Relaxed structures: amorphous SiO2/HfO2 with an oxide layer of 75% La and 25% Sr

Each slab has the added oxide between SiO2 below and HfO2 above. Learned potentials melted, quenched and relaxed it. DFT then relaxed only its middle, for up to 12 steps.

A slab (Hf24La6O107Si24Sr2), relaxed in r2SCAN:
163
Lattice="10.5 0 0 0 10.5 0 0 0 30" pbc="T T F"
O 6.974 1.133 5.47
O 1.548 0.157 5.694
O 4.211 0.313 5.651
O 9.504 0.503 5.66
O 8.792 3.213 5.66
Si 8.408 1.641 6.059
O 10.424 8.464 6.188
Si 5.689 0.572 6.321
O 9.564 5.928 6.308
Si 2.854 0.858 6.366
O 3.076 2.492 6.441
Si 0.152 10.073 6.354
Si 8.686 4.574 6.605
O 7.142 5.053 6.587
O 6.045 9.573 6.815
Si 9.586 7.378 7.085
O 4.683 4.481 7.204
O 8.088 7.968 7.184
O 5.433 1.809 7.357
Si 4.251 2.934 7.503
O 8.391 1.663 7.693
Si 5.97 5.375 7.65
O 5.741 6.997 7.729
Si 6.633 8.383 7.728
O 2.651 0.529 7.977
O 0.504 2.255 8.032
O 0.215 10.229 7.989
O 9.149 4.119 8.099
Si 9.465 2.589 8.495
Si 1.196 0.878 8.61
O 10.138 7.206 8.618
O 3.826 2.789 9.043
O 6.43 4.784 9.086
O 6.766 9.087 9.17
O 9.484 2.255 10.052
Si 0.337 7.339 10.064
O 1.069 0.979 10.227
O 1.837 7.973 10.184
O 2.535 4.421 10.437
O 7.052 2.59 10.483
Si 3.666 3.273 10.549
Si 6.468 4.081 10.539
O 0.342 5.815 10.627
Si 6.964 9.25 10.734
O 7.737 0.133 10.899
O 4.965 4.019 11.136
O 7.7 7.864 11.091
O 10.132 8.241 11.206
Si 0.049 1.832 11.307
Si 1.276 4.738 11.333
O 3.248 2.066 11.512
Si 7.652 1.577 11.628
O 7.383 4.885 11.595
O 3.888 7.489 11.632
Si 2.508 8.353 11.628
O 0.428 3.424 11.709
O 5.748 9.263 11.848
O 2.823 9.921 11.833
Si 8.88 7.999 12.203
O 9.166 1.741 12.335
Si 2.626 0.911 12.484
O 1.004 1.157 12.646
Si 5.064 7.97 12.621
O 1.689 5.166 12.848
O 6.655 1.652 12.873
Si 7.325 5.785 12.934
O 8.83 6.5 12.903
O 6.053 6.75 12.925
O 1.714 7.797 12.963
O 8.602 9.143 13.234
O 3.404 1.081 13.895
La 9.855 4.229 13.936
Si 1.9 6.444 13.878
O 4.531 8.601 14.003
La 5.747 0.229 14.271
O 7.452 4.902 14.264
Sr 9.985 10.438 14.465
O 3.315 6.226 14.611
O 0.595 6.215 14.823
Sr 3.334 3.034 15.368
O 0.968 3.235 15.478
O 7.822 0.326 15.657
O 8.759 3.331 15.912
O 6.198 7.438 15.852
Hf 4.101 7.734 15.898
O 9.604 8.538 16.021
O 5.664 1.925 16.223
O 2.147 8.119 16.216
O 4.781 9.687 16.539
La 6.627 5.3 16.591
Hf 0.423 7.311 16.654
Hf 7.689 1.885 16.887
Hf 10.41 3.445 17.103
La 7.548 8.81 17.062
O 4.357 6.109 17.242
O 10.338 5.403 17.358
Hf 4.786 0.728 17.724
O 3.338 2.059 17.708
O 9.572 1.619 17.863
O 7.186 3.479 18.14
O 7.492 6.682 18.149
O 6.788 0.759 18.404
O 10.459 7.761 18.601
O 3.338 8.289 18.709
O 0.441 3.404 19.049
Hf 3.98 6.461 19.191
O 6.87 8.875 19.451
O 2.485 5.315 19.591
O 4.578 0.084 19.727
O 5.587 5.193 19.684
La 3.264 3.133 19.837
O 1.223 10.348 19.756
Hf 10.31 1.618 19.862
La 0.021 5.575 19.928
Hf 7.018 6.876 20.049
Hf 6.978 3.683 20.107
O 8.962 10.427 20.123
Hf 10.328 8.898 20.193
Hf 3.005 9.398 20.234
Hf 6.886 0.075 20.305
O 8.235 5.202 20.362
O 5.46 2.391 20.667
O 8.545 2.365 20.665
O 5.044 7.505 20.7
O 1.549 2.14 20.825
O 8.807 7.635 20.774
O 1.577 7.862 20.773
O 3.386 9.031 22.347
O 6.894 9.031 22.349
O 10.389 9.032 22.348
O 3.383 3.784 22.352
O 6.894 3.782 22.355
O 10.39 3.784 22.355
O 3.385 1.255 22.547
O 6.891 1.254 22.545
O 10.387 1.255 22.55
O 3.389 6.504 22.548
O 6.887 6.502 22.544
O 10.386 6.503 22.548
Hf 1.636 2.371 22.839
Hf 5.138 2.368 22.831
Hf 8.639 2.372 22.837
Hf 1.636 7.618 22.83
Hf 5.139 7.618 22.832
Hf 8.638 7.62 22.83
Hf 3.386 5.032 23.939
Hf 6.887 5.035 23.938
Hf 10.387 5.033 23.941
Hf 3.386 10.279 23.934
Hf 6.889 10.283 23.934
Hf 10.387 10.28 23.936
O 1.639 3.736 24.315
O 5.134 3.737 24.303
O 8.642 3.738 24.314
O 1.64 8.983 24.304
O 5.138 8.986 24.303
O 8.64 8.986 24.305
O 1.636 0.926 24.365
O 5.138 0.927 24.357
O 8.637 0.929 24.364
O 1.636 6.18 24.362
O 5.139 6.18 24.365
O 8.633 6.181 24.362

A slab (Hf24La6O107Si24Sr2), relaxed in r2SCAN:
163
Lattice="10.5 0 0 0 10.5 0 0 0 29" pbc="T T F"
O 3.003 5.303 5.016
O 2.218 7.992 5.049
O 0.328 6.162 5.249
O 0.389 10.054 5.286
O 3.007 0.001 5.578
O 3.948 2.685 5.569
Si 1.937 6.441 5.553
O 8.006 0.011 5.707
O 5.602 4.932 5.796
O 9.13 8.247 5.775
Si 1.809 9.397 5.811
Si 4.059 4.326 5.861
O 8.254 5.712 6.013
Si 9.542 6.713 6.127
Si 9.46 9.825 6.069
Si 3.913 1.186 6.288
O 5.473 0.71 6.444
Si 6.841 5.403 6.793
Si 6.946 0.243 6.95
O 2.064 6.485 7.179
O 3.537 4.511 7.342
O 1.465 8.93 7.374
O 6.519 6.773 7.616
O 9.767 10.467 7.56
O 3.166 1.264 7.733
O 10.076 6.903 7.653
O 7.048 4.171 7.848
O 6.835 9.361 7.82
O 7.665 1.368 7.901
Si 1.074 7.456 8.014
Si 9.141 1.09 8.576
Si 6.793 7.977 8.675
O 10.055 2.446 8.811
Si 3.899 4.46 8.974
Si 3.435 1.392 9.284
Si 6.839 4.056 9.449
O 0.333 4.926 9.466
O 5.399 4.885 9.489
O 5.306 8.27 9.48
O 3.676 2.953 9.575
O 1.296 7.384 9.584
O 4.649 0.408 9.725
O 7.884 7.538 9.704
Si 9.942 3.638 9.949
O 2.889 5.33 9.878
O 8.387 4.349 10.014
O 9.014 0.442 10.064
O 2.098 0.908 10.057
Si 1.415 5.886 10.225
Si 4.75 9.43 10.417
O 6.487 2.818 10.465
O 3.236 9.209 11.08
O 0.535 9.663 11.293
Si 2.02 10.333 11.273
O 10.486 3.193 11.368
Si 9.527 10.258 11.42
Sr 8.904 6.398 11.522
O 8.545 8.992 11.746
O 5.79 9.662 11.678
O 1.046 6.038 11.763
Si 6.114 2.812 12.056
O 4.562 2.569 12.363
Si 7.067 8.989 12.44
La 2.101 3.256 12.529
O 2.263 0.62 12.63
O 9.351 0.699 12.737
O 4.271 6.313 12.653
O 6.768 7.429 12.681
O 6.86 1.591 12.841
O 6.777 4.134 12.778
Si 5.383 7.003 13.525
La 2.264 7.165 13.574
Si 8.028 0.815 13.689
La 4.312 0.621 13.806
O 7.287 9.845 13.796
O 2.271 4.899 14.024
Si 7.211 4.645 14.261
O 8.701 5.195 14.254
O 4.754 8.274 14.291
O 6.144 5.914 14.572
O 2.717 2.243 14.678
O 0.289 7.023 14.946
O 8.309 1.412 15.123
O 2.165 9.036 15.455
O 6.859 3.777 15.624
O 0.357 3.498 15.726
O 5.32 0.943 15.777
Hf 2.39 3.968 15.849
Hf 10.115 5.36 15.863
La 1.104 1.004 16.322
Hf 6.882 1.646 16.589
O 4 4.975 16.621
O 10.132 9.564 16.553
Hf 5.817 5.424 16.672
O 1.464 5.675 16.701
Hf 1.001 7.992 16.683
Sr 4.426 9.044 16.729
O 5.956 7.245 17.282
O 2.479 2.823 17.497
O 9.504 6.273 17.527
O 7.22 10.412 17.535
O 2.637 7.733 17.877
O 2.614 0.27 18.018
O 9.79 1.363 17.957
Hf 9.144 9.936 18.276
O 6.184 2.049 18.469
O 6.34 4.991 18.475
O 0.182 8.621 18.81
La 2.69 5.286 18.956
O 8.035 8.441 19.157
O 5.247 8.949 19.195
Hf 6.266 7.155 19.349
Hf 6.245 0.146 19.447
Hf 2.729 1.98 19.353
Hf 9.61 6.971 19.464
O 1.116 3.405 19.582
Hf 9.927 2.412 19.689
O 8.222 3.386 19.725
O 4.169 3.454 19.677
La 2.506 9.082 19.692
Hf 6.22 3.582 19.854
O 8.137 0.575 20.061
O 1.043 0.828 20.133
O 4.396 0.761 20.123
O 7.909 6.118 20.145
O 0.878 6.244 20.072
O 4.602 6.263 20.083
O 2.74 2.203 21.734
O 6.237 2.204 21.73
O 9.739 2.205 21.731
O 2.741 7.451 21.717
O 6.244 7.454 21.716
O 9.747 7.451 21.715
O 2.744 4.921 21.917
O 6.242 4.925 21.909
O 9.743 4.924 21.915
O 2.742 10.176 21.921
O 6.241 10.178 21.925
O 9.744 10.178 21.919
Hf 0.992 0.792 22.213
Hf 4.491 0.793 22.217
Hf 7.993 0.793 22.214
Hf 0.994 6.039 22.197
Hf 4.493 6.04 22.196
Hf 7.993 6.042 22.195
Hf 2.743 3.457 23.315
Hf 6.242 3.46 23.311
Hf 9.741 3.458 23.313
Hf 2.742 8.7 23.305
Hf 6.243 8.702 23.307
Hf 9.744 8.7 23.303
O 0.988 2.158 23.688
O 4.494 2.161 23.691
O 7.99 2.163 23.686
O 0.993 4.601 23.731
O 4.494 4.606 23.731
O 7.989 4.607 23.729
O 0.992 7.403 23.673
O 4.496 7.408 23.668
O 7.995 7.409 23.668
O 0.992 9.845 23.735
O 4.489 9.849 23.74
O 7.995 9.849 23.735

A slab (Hf24La6O107Si24Sr2), relaxed in r2SCAN:
163
Lattice="10.5 0 0 0 10.5 0 0 0 29" pbc="T T F"
O 5.545 3.432 5.044
O 0.218 3.483 5.04
O 7.656 1.917 5.113
O 2.867 2.865 5.078
O 0.972 0.906 5.176
O 0.403 8.743 5.233
O 8.999 10.304 5.233
O 8.203 4.44 5.449
O 10.279 6.094 5.35
Si 1.363 2.436 5.566
Si 7.058 3.302 5.661
Si 9.795 4.607 5.8
O 2.228 7.192 5.763
Si 0.024 10.211 5.754
Si 4.264 2.882 5.924
Si 7.805 0.562 5.978
Si 0.621 7.326 5.973
O 6.435 10.212 5.974
O 4.045 9.175 6.223
O 4.459 1.349 6.452
Si 3.308 7.849 6.771
Si 5.028 10.358 6.756
O 4.31 6.599 7.061
O 1.403 2.57 7.188
O 6.815 3.069 7.232
O 4.238 3.925 7.181
O 10.083 4.404 7.411
O 0.079 10.281 7.392
O 8.265 0.832 7.523
O 2.075 5.135 7.593
O 0.199 7.421 7.558
Si 3.682 5.298 7.815
Si 1.043 3.939 7.988
O 2.537 8.238 8.16
O 5.268 10.115 8.335
Si 9.358 0.05 8.444
Si 7.006 3.073 8.841
Si 1.143 7.792 8.849
O 8.538 9.171 8.853
O 6.556 1.639 9.395
O 6.079 4.254 9.409
O 3.801 5.283 9.424
O 8.439 3.398 9.519
O 1.119 3.847 9.605
Si 5.688 0.328 9.726
O 9.915 0.676 9.817
O 1.399 6.544 9.829
O 0.662 8.94 9.88
Si 7.847 8.787 10.28
Si 4.916 4.681 10.427
O 7.471 7.235 10.454
O 6.557 9.729 10.536
Si 0.932 5.222 10.602
O 4.483 0.859 10.666
O 9.822 5.325 10.702
Si 10.373 9.944 10.888
Si 8.832 4.056 10.965
O 4.396 3.4 11.274
O 5.354 5.958 11.333
O 8.961 9.252 11.392
Sr 1.534 2.191 11.534
O 7.612 4.829 11.736
Si 6.915 6.302 11.687
Si 4.847 1.921 11.908
O 9.525 2.993 11.944
O 1.614 4.933 12
O 0.54 0.117 12.123
O 6.33 1.805 12.424
O 3.648 1.561 12.949
O 7.253 7.075 13.059
La 8.339 0.961 13.274
O 4.958 8.3 13.519
La 3.297 6.577 13.577
O 1.455 2.419 13.956
O 4.991 5.366 14.001
La 10.383 4.208 14.104
Si 6.433 8.146 14.051
Si 2.892 1.907 14.373
O 7.337 9.494 14.379
O 9.283 2.251 14.712
O 1.776 5.079 15.074
O 2.305 8.104 15.06
O 3.801 3.005 15.166
O 3.022 0.674 15.438
La 6.382 5.036 15.565
O 6.597 7.495 15.583
O 6.556 2.609 15.734
O 8.984 4.791 15.977
Hf 5.023 1.644 16.416
Hf 2.699 9.334 16.373
O 5.313 10.164 16.363
Hf 2.806 4.328 16.558
Hf 7.042 9.234 16.622
O 4.138 5.694 16.751
O 8.434 0.206 16.89
La 8.669 2.62 16.912
O 3.752 2.683 17.649
O 0.998 9.226 17.558
Sr 9.931 6.32 17.723
O 3.589 8.302 17.803
O 1.377 4.691 17.933
O 8.683 8.372 17.984
O 6.299 5.272 18.102
O 10.493 1.506 18.176
O 5.99 1.567 18.249
O 6.186 8.32 18.276
Hf 9.794 10.088 18.314
Hf 4.798 6.747 18.378
O 2.774 0.532 19.296
O 8.069 3.136 19.368
Hf 4.231 1.889 19.492
O 3.293 6.266 19.585
O 8.36 6.372 19.75
La 2.189 8.591 19.715
Hf 1.166 1.709 19.814
Hf 7.438 8.132 19.808
O 8.174 10.194 19.76
Hf 7.116 1.381 19.93
Hf 7.067 4.818 19.852
Hf 1.757 4.988 19.902
O 2.774 3.137 20.048
O 0.646 6.716 20.147
O 0.323 10.322 20.238
O 5.821 6.805 20.299
O 5.437 0.253 20.371
O 5.634 3.231 20.376
O 0.287 3.448 20.381
O 1.573 1.579 21.974
O 6.822 1.578 21.972
O 1.575 5.08 21.975
O 6.825 5.08 21.974
O 1.574 8.578 21.973
O 6.825 8.578 21.974
O 4.296 1.577 22.168
O 9.546 1.576 22.167
O 4.295 5.075 22.169
O 9.547 5.075 22.169
O 4.296 8.574 22.169
O 9.546 8.576 22.169
Hf 0.161 3.325 22.457
Hf 5.41 3.325 22.457
Hf 0.16 6.827 22.457
Hf 5.411 6.825 22.458
Hf 0.16 10.326 22.456
Hf 5.409 10.326 22.456
Hf 2.824 1.574 23.557
Hf 8.073 1.574 23.557
Hf 2.824 5.074 23.56
Hf 8.075 5.074 23.559
Hf 2.824 8.573 23.559
Hf 8.074 8.574 23.557
O 1.528 3.328 23.931
O 6.779 3.328 23.929
O 1.528 6.83 23.933
O 6.777 6.828 23.933
O 1.528 10.328 23.93
O 6.777 10.329 23.93
O 3.97 3.324 23.983
O 9.22 3.324 23.982
O 3.969 6.822 23.982
O 9.219 6.824 23.981
O 3.969 10.324 23.98
O 9.22 10.324 23.98

A slab (Hf24La6O107Si24Sr2), relaxed in r2SCAN:
163
Lattice="10.5 0 0 0 10.5 0 0 0 29" pbc="T T F"
O 1.528 5.65 5.004
O 10.086 7.745 5.103
O 4.692 8.739 5.145
O 2.357 2.89 5.205
O 7.409 8.107 5.191
O 2.846 0.21 5.253
O 0.362 1.265 5.279
O 3.949 4.829 5.629
O 2.122 8.178 5.624
Si 0.961 7.053 5.685
O 8.904 10.155 5.673
Si 1.901 1.433 5.767
Si 2.369 4.428 5.759
Si 8.849 8.543 5.824
O 8.444 2.309 5.904
O 6.804 4.389 5.917
Si 3.306 9.261 5.851
Si 5.981 8.136 5.955
Si 9.491 1.085 6.125
Si 5.364 5.053 6.399
O 5.612 6.641 6.438
Si 8.04 3.655 6.728
O 9.398 4.539 6.98
O 1.598 4.3 7.214
O 0.579 6.617 7.202
O 6.166 9.104 7.263
O 1.927 1.31 7.4
O 8.875 8.168 7.399
O 3.611 9.394 7.451
O 9.86 1.13 7.712
Si 0.256 5.11 7.718
O 5.057 4.369 7.829
O 7.438 3.297 8.205
Si 4.966 9.235 8.342
Si 0.757 1.27 8.516
Si 6.117 3.877 8.952
Si 9.054 8.283 8.989
O 10.451 5.175 9.298
O 0.107 7.832 9.342
O 4.781 7.922 9.321
O 1.189 10.439 9.349
O 5.331 10.47 9.335
O 0.663 2.456 9.565
O 7.802 7.467 9.563
O 6.606 5.133 9.814
O 5.312 2.859 9.885
O 9.279 9.648 9.916
Si 0.405 9.262 10.093
Si 7.322 6.319 10.586
O 2.773 3.294 10.77
Si 10.245 5.376 10.901
Si 4.725 7.742 10.941
Si 5.392 0.152 10.953
Si 1.236 2.872 11.023
Si 4.302 2.887 11.174
O 8.697 5.784 11.286
O 1.341 8.912 11.37
O 4.276 1.234 11.479
O 6.1 6.99 11.487
O 3.331 7.118 11.473
O 6.816 0.392 11.605
O 0.186 3.974 11.56
O 0.752 6.404 11.607
O 4.762 9.254 11.561
Si 1.829 7.478 12.101
O 1.209 1.73 12.171
O 9.143 1.215 12.36
O 4.827 3.749 12.365
Si 7.732 0.629 12.98
La 2.924 10.267 13.248
Si 10.486 1.319 13.252
O 1.875 7.803 13.652
O 8.11 9.763 13.765
O 0.608 10.416 13.764
O 7.024 1.678 13.983
O 4.601 9.518 14.441
O 10.317 2.242 14.539
Sr 6.534 8.189 14.548
La 4.954 3.272 14.631
O 3.481 1.419 14.746
O 8.69 7.076 15.122
La 10.251 8.777 15.142
O 6.608 4.686 15.743
O 3.016 3.935 15.82
Hf 4.552 0.155 16.114
La 8.156 1.656 16.198
La 1.546 2.255 16.185
Hf 8.315 5.48 16.185
O 9.597 4.072 16.406
O 5.643 1.87 16.515
O 2.615 10.093 16.495
O 6.066 9.374 16.605
O 9.547 10.275 16.556
Sr 2.442 5.965 16.777
O 0.751 8.436 18.006
O 8.003 5.664 18.14
O 4.399 5.872 18.055
O 0.83 3.069 18.23
La 5.86 4.103 18.164
O 0.555 5.778 18.215
O 8.051 2.986 18.252
O 7.845 0.409 18.366
O 8.006 8.33 18.355
O 4.397 10.47 18.352
O 0.834 0.501 18.456
Hf 2.354 9.674 18.451
Hf 9.739 4.198 18.642
Hf 6.353 9.496 18.595
Hf 9.615 9.592 18.639
O 2.805 7.93 19.392
O 2.977 2.593 19.565
O 5.936 7.915 19.738
O 5.989 2.557 19.838
Hf 0.903 6.873 19.803
Hf 7.9 6.863 19.849
Hf 7.93 1.711 19.925
Hf 1.079 1.864 19.897
Hf 4.321 6.6 19.892
Hf 4.406 1.336 19.971
O 9.709 8.01 20.077
O 9.717 2.793 20.178
O 2.584 0.155 20.341
O 9.512 0.226 20.338
O 6.139 5.451 20.288
O 9.547 5.481 20.315
O 6.196 0.109 20.373
O 2.56 5.596 20.396
O 0.861 1.379 22.001
O 4.362 1.378 22.003
O 7.864 1.381 22.002
O 0.864 6.628 22
O 4.363 6.628 21.998
O 7.862 6.63 22
O 0.867 4.102 22.197
O 4.365 4.101 22.198
O 7.865 4.103 22.196
O 0.869 9.353 22.198
O 4.365 9.352 22.198
O 7.865 9.354 22.197
Hf 2.616 5.216 22.485
Hf 6.115 5.217 22.484
Hf 9.616 5.217 22.483
Hf 2.618 10.467 22.488
Hf 6.115 10.467 22.487
Hf 9.617 10.467 22.485
Hf 0.865 2.63 23.586
Hf 4.365 2.631 23.587
Hf 7.866 2.631 23.586
Hf 0.866 7.88 23.585
Hf 4.365 7.879 23.585
Hf 7.864 7.881 23.585
O 2.613 1.339 23.957
O 6.115 1.338 23.957
O 9.616 1.335 23.958
O 2.616 3.78 24.015
O 6.116 3.779 24.012
O 9.615 3.776 24.008
O 2.617 6.588 23.954
O 6.113 6.587 23.955
O 9.614 6.585 23.955
O 2.616 9.029 24.017
O 6.115 9.028 24.013
O 9.616 9.025 24.008

A slab (Hf24La6O107Si24Sr2), relaxed in r2SCAN:
163
Lattice="10.5 0 0 0 10.5 0 0 0 29" pbc="T T F"
O 2.196 9.582 5.138
O 3.457 1.497 5.277
O 4.907 9.695 5.296
O 2.229 6.995 5.423
O 3.56 4.339 5.52
O 10.252 8.343 5.653
Si 3.481 10.419 5.708
Si 1.383 8.343 5.857
O 7.583 8.795 5.908
Si 3.714 2.834 6.207
Si 2.72 5.62 6.187
O 10.402 2.577 6.418
Si 6.082 9.27 6.373
O 9.355 0.16 6.493
O 1.267 4.969 6.508
Si 9.071 9.065 6.564
O 5.261 2.635 6.727
O 6.335 0.138 7.188
Si 0.986 3.529 7.182
O 5.471 8.047 7.237
Si 9.438 1.567 7.274
O 2.467 2.821 7.304
O 3.37 10.364 7.349
O 7.912 2.169 7.427
O 3.667 6.087 7.433
Si 6.341 1.71 7.544
O 1.453 8.596 7.463
Si 4.519 7.212 8.246
O 9.073 8.654 8.153
Si 2.511 9.425 8.367
O 0.241 3.894 8.555
O 10.253 1.353 8.668
O 9.43 6.233 8.893
O 3.45 8.221 8.957
O 5.949 1.859 9.091
O 7.176 6.994 9.254
Si 8.677 7.572 9.284
O 1.707 10.279 9.426
Si 10.415 5.134 9.552
O 4.939 6.45 9.635
O 6.502 4.304 9.879
Si 0.506 0.74 9.95
O 1.226 5.927 10.14
Si 6.395 5.892 10.171
Si 6.048 2.817 10.383
O 9.623 4.522 10.828
O 8.95 8.071 10.777
O 1.137 1.901 10.876
O 9.969 10.428 10.867
O 4.569 2.85 11.069
O 3.705 0.278 11.198
O 0.963 8.358 11.398
O 7.05 2.118 11.469
Si 1.432 6.779 11.527
La 4.468 8.688 11.483
Si 9.957 9.007 11.639
O 6.733 6.14 11.705
O 6.482 9.911 11.728
Si 4.037 1.605 11.994
O 2.874 6.887 12.154
Si 1.249 2.304 12.443
Si 10.122 4.704 12.358
Si 6.704 0.798 12.451
O 1.027 3.896 12.559
O 0.258 6.225 12.597
O 2.792 2.073 12.945
O 5.228 1.33 13.108
O 9.745 9.071 13.215
O 5.653 7.63 13.316
O 0.223 1.604 13.439
O 9.017 4.357 13.421
Si 6.624 6.267 13.363
O 7.663 0.882 13.741
O 5.926 4.932 13.944
O 3.67 9.125 13.877
O 7.879 6.758 14.22
La 1.388 8.415 14.316
La 7.257 3.072 14.613
Si 4.861 8.279 14.599
La 8.16 9.322 15.145
Sr 3.823 0.691 15.39
Hf 0.292 1.53 15.428
La 9.76 5.624 15.448
O 1.371 10.359 15.361
Sr 3.731 4.793 15.498
O 4.479 7.042 15.5
O 5.757 9.302 15.478
O 1.626 6.62 15.765
O 5.359 2.622 15.934
O 9.302 3.179 15.94
O 1.956 2.421 16.143
O 9.469 7.754 16.088
O 9.316 0.711 16.506
La 5.529 7.577 17.613
O 7.275 3.633 17.745
O 0.05 5.892 17.731
O 3.66 6.133 17.729
O 7.526 6.215 17.677
O 3.309 8.785 17.712
Hf 1.907 7.149 17.753
O 7.623 8.924 17.757
Hf 8.851 2.28 17.922
Hf 5.516 2.537 17.934
O 3.751 3.688 17.874
O 0.38 8.563 18.04
O 4.036 1.083 18.107
Hf 2.208 2.391 18.184
O 0.27 3.062 18.168
Hf 9.081 7.446 18.158
O 6.938 1.147 18.273
O 1.78 0.678 19.118
O 9.242 0.716 19.261
Hf 3.553 9.939 19.288
Hf 0.186 4.749 19.437
Hf 3.786 5.026 19.446
Hf 7.299 4.974 19.375
Hf 7.445 10.072 19.365
O 1.893 5.995 19.491
O 5.556 6.066 19.549
Hf 0.281 9.909 19.478
O 5.497 9.236 19.644
O 9.044 6.039 19.744
O 5.505 3.493 19.828
O 8.893 3.485 19.823
O 2.102 3.51 19.909
O 9.008 8.724 19.908
O 2.028 8.771 19.987
O 0.258 9.943 21.534
O 3.754 9.942 21.534
O 7.256 9.943 21.536
O 0.258 4.695 21.552
O 3.757 4.694 21.553
O 7.259 4.695 21.552
O 0.259 2.172 21.743
O 3.762 2.169 21.742
O 7.261 2.171 21.744
O 0.258 7.416 21.735
O 3.759 7.417 21.737
O 7.259 7.416 21.736
Hf 2.011 3.286 22.038
Hf 5.51 3.285 22.039
Hf 9.009 3.287 22.038
Hf 2.009 8.534 22.019
Hf 5.509 8.534 22.018
Hf 9.009 8.532 22.019
Hf 0.26 0.697 23.122
Hf 3.76 0.695 23.122
Hf 7.261 0.697 23.123
Hf 0.258 5.953 23.132
Hf 3.758 5.954 23.133
Hf 7.258 5.953 23.133
O 2.007 4.661 23.507
O 5.509 4.662 23.507
O 9.007 4.661 23.508
O 2.01 9.908 23.487
O 5.507 9.908 23.485
O 9.012 9.906 23.487
O 2.01 1.847 23.558
O 5.512 1.846 23.561
O 9.01 1.846 23.56
O 2.008 7.103 23.552
O 5.508 7.104 23.554
O 9.008 7.102 23.554

A slab (Hf24La6O107Si24Sr2), relaxed in r2SCAN:
163
Lattice="10.5 0 0 0 10.5 0 0 0 29" pbc="T T F"
O 2.8 1.732 5.046
O 3.78 4.45 5.14
O 2.109 9.531 5.279
O 5.702 6.305 5.395
O 2.849 6.98 5.472
Si 3.501 2.99 5.829
Si 4.111 5.93 5.79
O 8.087 7.658 5.865
Si 2.239 0.499 5.977
Si 1.842 8.138 6.121
O 0.204 7.961 6.177
O 4.866 2.257 6.319
O 8.111 5.045 6.268
Si 7.133 6.383 6.267
O 0.777 1.049 6.404
O 9.102 10.183 6.382
Si 9.228 8.556 6.635
O 8.94 2.442 6.692
Si 9.775 1.052 6.991
O 2.535 3.349 7.094
O 3.264 0.193 7.258
Si 8.142 3.76 7.293
O 4.159 5.885 7.414
O 6.579 3.515 7.571
O 2.259 8.384 7.69
Si 5.511 2.351 7.793
O 6.653 6.576 7.809
O 4.837 8.443 7.823
O 8.918 8.432 8.225
Si 3.508 9.333 8.152
Si 5.133 6.892 8.258
O 6.283 1.079 8.439
O 9.939 0.973 8.611
Si 2.794 3.078 8.663
O 8.663 4.085 8.803
O 4.367 2.756 8.862
O 1.796 1.892 8.988
O 3.53 9.634 9.71
Si 0.563 1.27 9.777
O 2.489 4.218 9.773
O 4.846 6.603 9.811
Si 8.544 8.643 9.785
Si 6.836 0.901 9.942
O 7.848 10.136 10.039
Si 7.825 3.811 10.18
O 6.364 4.517 10.227
O 7.713 2.203 10.253
O 7.472 7.642 10.468
O 1.197 10.484 10.486
O 9.855 8.609 10.714
Si 5.387 5.588 10.955
Si 2.527 9.707 10.977
O 5.7 0.843 11.07
O 0.119 2.188 11.061
O 3.581 2.328 11.319
Si 3.013 3.84 11.262
O 1.937 8.316 11.482
O 8.541 4.234 11.555
O 4.156 4.857 11.711
Si 0.366 8.146 11.958
Si 4.45 1.17 12.06
Si 6.975 7.684 12.084
O 3.445 10.368 12.143
O 6.043 6.373 12.184
O 1.847 3.83 12.374
O 0.262 6.626 12.383
Si 0.753 2.604 12.543
O 6.295 9.094 12.454
La 8.268 10.22 12.809
Si 8.498 3.478 13.006
O 8.235 7.636 13.069
O 0.011 9.22 13.146
O 7.802 2.05 13.177
O 10.086 3.355 13.381
O 1.336 1.451 13.456
O 4.795 1.536 13.578
O 7.968 4.475 14.148
La 9.657 6.127 14.223
Sr 3.239 3.371 14.772
La 4.199 10.074 15.094
O 8.492 10.174 15.101
La 0.464 10.471 15.176
O 1.135 4.851 15.434
La 6.827 2.726 15.51
O 5.275 4.321 15.578
O 5.755 8.493 15.701
O 2.201 9.157 15.658
O 8.519 7.122 16.075
O 1.668 1.952 16.247
O 5.092 1.338 16.341
Hf 7.572 8.871 16.299
O 9.22 2.372 16.459
Hf 0.338 3.493 16.594
La 5.567 6.168 16.847
Sr 1.738 6.908 17.206
O 10.307 5.158 17.82
O 3.628 5.497 17.849
O 10.242 8.041 17.828
O 0.072 0.188 17.915
O 7.359 5.091 17.866
O 7.456 10.29 17.873
O 6.984 2.362 18.049
O 7.107 7.781 18.031
O 3.588 10.451 18.007
Hf 1.93 1.181 18.199
Hf 8.797 6.684 18.262
Hf 8.803 1.401 18.355
Hf 5.123 1.502 18.393
O 3.326 2.6 18.505
O 0.64 2.758 18.53
O 1.893 8.238 19.363
Hf 7.06 4.032 19.549
Hf 3.75 4.425 19.52
O 5.178 8.214 19.54
Hf 0.029 9.222 19.473
Hf 7 9.143 19.594
O 8.845 2.939 19.684
O 5.326 3.017 19.747
Hf 10.488 4.268 19.671
Hf 3.561 9.247 19.668
O 8.805 8.117 19.86
O 5.444 0.228 19.976
O 8.901 0.196 20.021
O 1.817 0.284 20.037
O 1.83 5.113 20.032
O 5.443 5.446 20.041
O 8.85 5.486 20.038
O 0.106 4.281 21.703
O 3.607 4.28 21.699
O 7.107 4.279 21.701
O 0.105 9.53 21.699
O 3.607 9.528 21.7
O 7.106 9.529 21.701
O 0.107 1.557 21.897
O 3.607 1.556 21.896
O 7.107 1.557 21.898
O 0.108 6.808 21.894
O 3.607 6.807 21.898
O 7.108 6.806 21.897
Hf 1.856 0.444 22.182
Hf 5.357 0.443 22.184
Hf 8.856 0.445 22.184
Hf 1.856 5.694 22.185
Hf 5.357 5.694 22.185
Hf 8.857 5.694 22.185
Hf 0.107 3.03 23.285
Hf 3.607 3.03 23.283
Hf 7.107 3.031 23.285
Hf 0.107 8.279 23.283
Hf 3.607 8.28 23.285
Hf 7.108 8.279 23.284
O 1.856 1.883 23.708
O 5.357 1.884 23.709
O 8.857 1.885 23.71
O 1.86 4.324 23.657
O 5.353 4.324 23.658
O 8.854 4.326 23.659
O 1.856 7.134 23.709
O 5.358 7.134 23.709
O 8.86 7.133 23.71
O 1.855 9.574 23.655
O 5.356 9.574 23.658
O 8.856 9.574 23.657
